Relaxed structures: F-43m CuI(110) on Fd-3m C(100)

3 cells of CuI(110) on 12 of C(100), with [1-1-2] along [011]; the film is strained by +3.0% and −2.9% in the plane and −0.1% along its normal. The learned potential PET-MAD placed the film on the substrate, for up to three pairs of terminations. DFT then relaxed up to 6 Å on each side of the interface, with the rest of the substrate held and the rest of the film rigid, and the same atoms of each slab alone.

The interface (192 C, 27 Cu, 24 H and 27 I atoms), relaxed in r2SCAN+rVV10:
270
Lattice="7.5494 0 0 0 10.0658 0 0 0 46.08" pbc="T T F"
H 2.271 1.26 6.694
H 4.787 1.26 6.694
H 7.304 1.26 6.694
H 2.271 3.776 6.694
H 4.787 3.776 6.694
H 7.304 3.776 6.694
H 2.271 6.293 6.694
H 4.787 6.293 6.694
H 7.304 6.293 6.694
H 2.271 8.809 6.694
H 4.787 8.809 6.694
H 7.304 8.809 6.694
H 1.154 1.256 7.459
H 3.671 1.256 7.459
H 6.187 1.256 7.459
H 1.154 3.772 7.459
H 3.671 3.772 7.459
H 6.187 3.772 7.459
H 1.154 6.288 7.459
H 3.671 6.288 7.459
H 6.187 6.288 7.459
H 1.154 8.805 7.459
H 3.671 8.805 7.459
H 6.187 8.805 7.459
C 0.148 1.259 7.711
C 2.665 1.259 7.711
C 5.181 1.259 7.711
C 0.148 3.776 7.711
C 2.665 3.776 7.711
C 5.181 3.776 7.711
C 0.148 6.292 7.711
C 2.665 6.292 7.711
C 5.181 6.292 7.711
C 0.148 8.808 7.711
C 2.665 8.808 7.711
C 5.181 8.808 7.711
C 2.511 0.001 8.546
C 5.028 0.001 8.546
C 7.544 0.001 8.546
C 2.511 2.517 8.546
C 5.028 2.517 8.546
C 7.544 2.517 8.546
C 2.511 5.034 8.546
C 5.028 5.034 8.546
C 7.544 5.034 8.546
C 2.511 7.55 8.546
C 5.028 7.55 8.546
C 7.544 7.55 8.546
C 1.256 0 9.445
C 3.773 0 9.445
C 6.289 0 9.445
C 1.256 2.517 9.445
C 3.773 2.517 9.445
C 6.289 2.517 9.445
C 1.256 5.033 9.445
C 3.773 5.033 9.445
C 6.289 5.033 9.445
C 1.256 7.55 9.445
C 3.773 7.55 9.445
C 6.289 7.55 9.445
C 1.259 1.258 10.328
C 3.775 1.258 10.328
C 6.292 1.258 10.328
C 1.259 3.775 10.328
C 3.775 3.775 10.328
C 6.292 3.775 10.328
C 1.259 6.291 10.328
C 3.775 6.291 10.328
C 6.292 6.291 10.328
C 1.259 8.807 10.328
C 3.775 8.807 10.328
C 6.292 8.807 10.328
C 0 1.258 11.216
C 2.516 1.258 11.216
C 5.033 1.258 11.216
C 0 3.774 11.216
C 2.516 3.774 11.216
C 5.033 3.774 11.216
C 0 6.291 11.216
C 2.516 6.291 11.216
C 5.033 6.291 11.216
C 0 8.807 11.216
C 2.516 8.807 11.216
C 5.033 8.807 11.216
C 0 0 12.102
C 2.517 0 12.102
C 5.033 0 12.102
C 0 2.517 12.102
C 2.517 2.517 12.102
C 5.033 2.517 12.102
C 0 5.033 12.102
C 2.517 5.033 12.102
C 5.033 5.033 12.102
C 0 7.549 12.102
C 2.517 7.549 12.102
C 5.033 7.549 12.102
C 1.258 0 12.992
C 3.775 0 12.992
C 6.291 0 12.992
C 1.258 2.517 12.992
C 3.775 2.517 12.992
C 6.291 2.517 12.992
C 1.258 5.033 12.992
C 3.775 5.033 12.992
C 6.291 5.033 12.992
C 1.258 7.549 12.992
C 3.775 7.549 12.992
C 6.291 7.549 12.992
C 1.258 1.258 13.881
C 3.775 1.258 13.881
C 6.291 1.258 13.881
C 1.258 3.775 13.881
C 3.775 3.775 13.881
C 6.291 3.775 13.881
C 1.258 6.291 13.881
C 3.775 6.291 13.881
C 6.291 6.291 13.881
C 1.258 8.808 13.881
C 3.775 8.808 13.881
C 6.291 8.808 13.881
C 0 1.258 14.771
C 2.517 1.258 14.771
C 5.033 1.258 14.771
C 0 3.775 14.771
C 2.517 3.775 14.771
C 5.033 3.775 14.771
C 0 6.291 14.771
C 2.517 6.291 14.771
C 5.033 6.291 14.771
C 0 8.808 14.771
C 2.517 8.808 14.771
C 5.033 8.808 14.771
C 0 0 15.661
C 2.517 0 15.661
C 5.033 0 15.661
C 0 2.517 15.661
C 2.517 2.517 15.661
C 5.033 2.517 15.661
C 0 5.033 15.661
C 2.517 5.033 15.661
C 5.033 5.033 15.661
C 0 7.549 15.661
C 2.517 7.549 15.661
C 5.033 7.549 15.661
C 1.258 0 16.55
C 3.775 0 16.55
C 6.291 0 16.55
C 1.258 2.517 16.55
C 3.775 2.517 16.55
C 6.291 2.517 16.55
C 1.258 5.033 16.55
C 3.775 5.033 16.55
C 6.291 5.033 16.55
C 1.258 7.549 16.55
C 3.775 7.549 16.55
C 6.291 7.549 16.55
C 3.771 1.245 17.447
C 1.262 1.267 17.441
C 6.29 1.253 17.42
C 3.773 3.768 17.442
C 6.292 3.776 17.424
C 3.771 6.304 17.441
C 6.293 6.294 17.422
C 1.261 8.798 17.442
C 6.289 8.807 17.428
C 1.266 3.787 17.456
C 1.261 6.281 17.455
C 3.771 8.816 17.457
C 5.038 1.218 18.314
C 7.543 1.274 18.295
C 0 3.796 18.326
C 5.036 3.758 18.293
C 5.037 6.327 18.289
C 7.543 6.272 18.327
C 5.037 8.831 18.334
C 7.545 8.791 18.297
C 2.517 1.253 18.369
C 2.527 3.779 18.383
C 2.522 6.294 18.38
C 2.512 8.802 18.376
C 7.547 0 19.121
C 5.041 5.065 19.1
C 5.052 2.429 19.164
C 7.532 2.567 19.18
C 7.515 5.031 19.247
C 7.529 7.499 19.185
C 5.05 7.616 19.204
C 2.531 2.515 19.274
C 2.557 5.043 19.302
C 2.508 7.539 19.295
C 2.48 10.063 19.277
C 5.059 10.058 19.266
C 1.158 0.002 20.092
C 6.385 0.018 20.106
C 1.204 2.512 20.143
C 6.3 2.496 20.085
C 3.897 5.048 20.131
C 6.215 5.052 20.076
C 1.192 7.519 20.149
C 6.296 7.554 20.103
C 3.789 0 20.212
C 3.841 2.478 20.157
C 1.257 5.04 20.23
C 3.846 7.583 20.188
C 4.376 3.764 20.785
C 5.769 3.769 20.754
C 0.844 1.252 20.924
C 6.683 1.275 20.932
C 1.231 3.74 20.946
C 4.291 6.301 20.945
C 5.951 6.296 20.921
C 0.86 8.805 20.918
C 6.755 8.82 20.899
C 1.115 6.293 21.047
C 3.674 8.811 21.036
C 3.81 1.266 21.057
Cu 2.343 1.263 22.341
Cu 2.233 8.796 22.328
Cu 5.246 1.387 22.369
Cu 7.276 6.232 22.371
I 5.958 8.965 22.943
I 1.026 3.502 22.984
I 3.539 6.169 22.98
Cu 5.598 5.384 24.253
Cu 0.486 8.932 24.367
I 5.223 2.838 24.606
I 2.754 9.876 24.726
I 0.253 6.396 24.997
Cu 6.611 2.228 26.699
I 1.544 2.891 26.724
I 4.123 6.284 26.697
I 6.593 9.699 26.723
Cu 4.162 8.849 26.792
Cu 1.751 5.395 26.943
Cu 2.832 2.18 28.85
I 5.315 2.955 28.851
Cu 5.348 5.535 28.85
I 0.282 6.31 28.851
Cu 0.315 8.89 28.85
I 2.799 9.665 28.851
Cu 6.606 2.18 30.964
I 1.541 2.955 30.965
Cu 1.574 5.535 30.964
I 4.057 6.31 30.965
Cu 4.09 8.89 30.964
I 6.574 9.665 30.965
Cu 2.832 2.18 33.078
I 5.315 2.955 33.079
Cu 5.348 5.535 33.078
I 0.282 6.31 33.079
Cu 0.315 8.89 33.078
I 2.799 9.665 33.079
I 1.472 2.993 35.122
I 3.988 6.348 35.122
I 6.504 9.704 35.122
Cu 6.554 2.199 35.332
Cu 1.521 5.554 35.332
Cu 4.038 8.91 35.332
I 5.185 3.166 37.25
I 0.152 6.522 37.25
I 2.669 9.877 37.25
Cu 2.679 2.524 37.392
Cu 5.196 5.879 37.392
Cu 0.163 9.234 37.392
Cu 6.978 1.6 38.204
Cu 1.945 4.955 38.204
Cu 4.461 8.31 38.204
I 1.261 2.866 39.479
I 3.778 6.222 39.479
I 6.294 9.577 39.479

The slab of Fd-3m C(100) alone (192 C and 24 H atoms), relaxed in r2SCAN+rVV10:
216
Lattice="7.5494 0 0 0 10.0658 0 0 0 28" pbc="T T F"
H 2.271 1.26 6.854
H 4.787 1.26 6.854
H 7.304 1.26 6.854
H 2.271 3.776 6.854
H 4.787 3.776 6.854
H 7.304 3.776 6.854
H 2.271 6.293 6.854
H 4.787 6.293 6.854
H 7.304 6.293 6.854
H 2.271 8.809 6.854
H 4.787 8.809 6.854
H 7.304 8.809 6.854
H 1.154 1.256 7.619
H 3.671 1.256 7.619
H 6.187 1.256 7.619
H 1.154 3.772 7.619
H 3.671 3.772 7.619
H 6.187 3.772 7.619
H 1.154 6.288 7.619
H 3.671 6.288 7.619
H 6.187 6.288 7.619
H 1.154 8.805 7.619
H 3.671 8.805 7.619
H 6.187 8.805 7.619
C 0.148 1.259 7.871
C 2.665 1.259 7.871
C 5.181 1.259 7.871
C 0.148 3.776 7.871
C 2.665 3.776 7.871
C 5.181 3.776 7.871
C 0.148 6.292 7.871
C 2.665 6.292 7.871
C 5.181 6.292 7.871
C 0.148 8.808 7.871
C 2.665 8.808 7.871
C 5.181 8.808 7.871
C 2.511 0.001 8.706
C 5.028 0.001 8.706
C 7.544 0.001 8.706
C 2.511 2.517 8.706
C 5.028 2.517 8.706
C 7.544 2.517 8.706
C 2.511 5.034 8.706
C 5.028 5.034 8.706
C 7.544 5.034 8.706
C 2.511 7.55 8.706
C 5.028 7.55 8.706
C 7.544 7.55 8.706
C 1.256 0 9.605
C 3.773 0 9.605
C 6.289 0 9.605
C 1.256 2.517 9.605
C 3.773 2.517 9.605
C 6.289 2.517 9.605
C 1.256 5.033 9.605
C 3.773 5.033 9.605
C 6.289 5.033 9.605
C 1.256 7.55 9.605
C 3.773 7.55 9.605
C 6.289 7.55 9.605
C 1.259 1.258 10.488
C 3.775 1.258 10.488
C 6.292 1.258 10.488
C 1.259 3.775 10.488
C 3.775 3.775 10.488
C 6.292 3.775 10.488
C 1.259 6.291 10.488
C 3.775 6.291 10.488
C 6.292 6.291 10.488
C 1.259 8.807 10.488
C 3.775 8.807 10.488
C 6.292 8.807 10.488
C 0 1.258 11.376
C 2.516 1.258 11.376
C 5.033 1.258 11.376
C 0 3.774 11.376
C 2.516 3.774 11.376
C 5.033 3.774 11.376
C 0 6.291 11.376
C 2.516 6.291 11.376
C 5.033 6.291 11.376
C 0 8.807 11.376
C 2.516 8.807 11.376
C 5.033 8.807 11.376
C 0 0 12.262
C 2.517 0 12.262
C 5.033 0 12.262
C 0 2.517 12.262
C 2.517 2.517 12.262
C 5.033 2.517 12.262
C 0 5.033 12.262
C 2.517 5.033 12.262
C 5.033 5.033 12.262
C 0 7.549 12.262
C 2.517 7.549 12.262
C 5.033 7.549 12.262
C 1.258 0 13.152
C 3.775 0 13.152
C 6.291 0 13.152
C 1.258 2.517 13.152
C 3.775 2.517 13.152
C 6.291 2.517 13.152
C 1.258 5.033 13.152
C 3.775 5.033 13.152
C 6.291 5.033 13.152
C 1.258 7.549 13.152
C 3.775 7.549 13.152
C 6.291 7.549 13.152
C 1.258 1.258 14.041
C 3.775 1.258 14.041
C 6.291 1.258 14.041
C 1.258 3.775 14.041
C 3.775 3.775 14.041
C 6.291 3.775 14.041
C 1.258 6.291 14.041
C 3.775 6.291 14.041
C 6.291 6.291 14.041
C 1.258 8.808 14.041
C 3.775 8.808 14.041
C 6.291 8.808 14.041
C 0 1.258 14.931
C 2.517 1.258 14.931
C 5.033 1.258 14.931
C 0 3.775 14.931
C 2.517 3.775 14.931
C 5.033 3.775 14.931
C 0 6.291 14.931
C 2.517 6.291 14.931
C 5.033 6.291 14.931
C 0 8.808 14.931
C 2.517 8.808 14.931
C 5.033 8.808 14.931
C 0 0 15.821
C 2.517 0 15.821
C 5.033 0 15.821
C 0 2.517 15.821
C 2.517 2.517 15.821
C 5.033 2.517 15.821
C 0 5.033 15.821
C 2.517 5.033 15.821
C 5.033 5.033 15.821
C 0 7.549 15.821
C 2.517 7.549 15.821
C 5.033 7.549 15.821
C 1.258 0 16.71
C 3.775 0 16.71
C 6.291 0 16.71
C 1.258 2.517 16.71
C 3.775 2.517 16.71
C 6.291 2.517 16.71
C 1.258 5.033 16.71
C 3.775 5.033 16.71
C 6.291 5.033 16.71
C 1.258 7.549 16.71
C 3.775 7.549 16.71
C 6.291 7.549 16.71
C 1.251 1.259 17.582
C 3.789 1.258 17.578
C 6.291 1.259 17.639
C 1.252 3.775 17.583
C 3.786 3.775 17.578
C 6.288 3.775 17.637
C 1.25 6.291 17.583
C 3.789 6.292 17.578
C 6.288 6.291 17.638
C 1.251 8.808 17.583
C 3.79 8.808 17.578
C 6.288 8.807 17.638
C 2.522 1.256 18.397
C 2.521 3.774 18.401
C 2.522 6.293 18.397
C 2.523 8.808 18.397
C 0.011 1.257 18.548
C 5.018 1.257 18.536
C 0.009 3.774 18.546
C 5.016 3.771 18.536
C 0.008 6.289 18.546
C 5.017 6.29 18.538
C 0.009 8.801 18.547
C 5.017 8.804 18.538
C 2.53 -0.001 19.229
C 2.527 2.514 19.227
C 2.527 5.035 19.227
C 2.529 7.55 19.227
C 5.002 5.029 19.449
C 5.006 10.064 19.45
C 0.052 2.517 19.457
C 5.001 2.515 19.452
C 0.053 5.031 19.458
C 0.058 7.544 19.459
C 5.002 7.547 19.454
C 0.056 10.062 19.455
C 3.682 0 20.268
C 1.373 2.516 20.272
C 3.676 2.516 20.268
C 1.373 5.035 20.274
C 3.678 5.032 20.267
C 1.377 7.551 20.275
C 3.677 7.551 20.27
C 1.375 10.063 20.273
C 6.247 0 20.394
C 6.244 2.512 20.395
C 6.243 5.027 20.395
C 6.247 7.544 20.394
C 1.843 1.257 20.946
C 1.84 3.775 20.947
C 1.843 6.292 20.949
C 3.224 1.257 20.968
C 3.222 3.775 20.967
C 3.225 6.291 20.968
C 1.847 8.808 20.952
C 3.228 8.81 20.972
C 6.531 1.256 21.162
C 6.529 3.77 21.161
C 6.529 6.286 21.16
C 6.528 8.805 21.156

The strained slab of F-43m CuI(110) alone (27 Cu and 27 I atoms), relaxed in r2SCAN+rVV10:
54
Lattice="7.5494 0 0 0 10.0658 0 0 0 30.24" pbc="T T F"
I 1.378 2.72 6.604
I 3.896 6.074 6.611
I 6.409 9.428 6.61
Cu 7.087 1.456 7.873
Cu 2.056 4.811 7.878
Cu 4.574 8.163 7.887
Cu 2.8 2.39 8.69
Cu 5.318 5.741 8.695
Cu 0.282 9.101 8.693
I 5.309 3.026 8.838
I 0.274 6.385 8.836
I 2.789 9.741 8.836
Cu 6.675 2.058 10.759
Cu 1.642 5.412 10.755
Cu 4.158 8.768 10.753
I 1.592 2.852 10.963
I 4.107 6.207 10.964
I 6.623 9.563 10.964
Cu 2.949 2.036 13.007
I 5.432 2.811 13.008
Cu 5.465 5.391 13.007
I 0.399 6.166 13.008
Cu 0.432 8.747 13.007
I 2.916 9.522 13.008
Cu 6.724 2.036 15.121
I 1.658 2.811 15.122
Cu 1.691 5.391 15.121
I 4.174 6.166 15.122
Cu 4.207 8.747 15.121
I 6.691 9.522 15.122
Cu 2.949 2.036 17.235
I 5.432 2.811 17.236
Cu 5.465 5.391 17.235
I 0.399 6.166 17.236
Cu 0.432 8.747 17.235
I 2.916 9.522 17.236
I 1.589 2.85 19.279
I 4.105 6.205 19.279
I 6.621 9.56 19.279
Cu 6.671 2.056 19.489
Cu 1.638 5.411 19.489
Cu 4.155 8.766 19.489
I 5.302 3.023 21.407
I 0.269 6.378 21.407
I 2.786 9.733 21.407
Cu 2.797 2.38 21.549
Cu 5.313 5.735 21.549
Cu 0.28 9.091 21.549
Cu 7.095 1.456 22.361
Cu 2.062 4.811 22.361
Cu 4.579 8.167 22.361
I 1.379 2.723 23.636
I 3.895 6.078 23.636
I 6.412 9.434 23.636
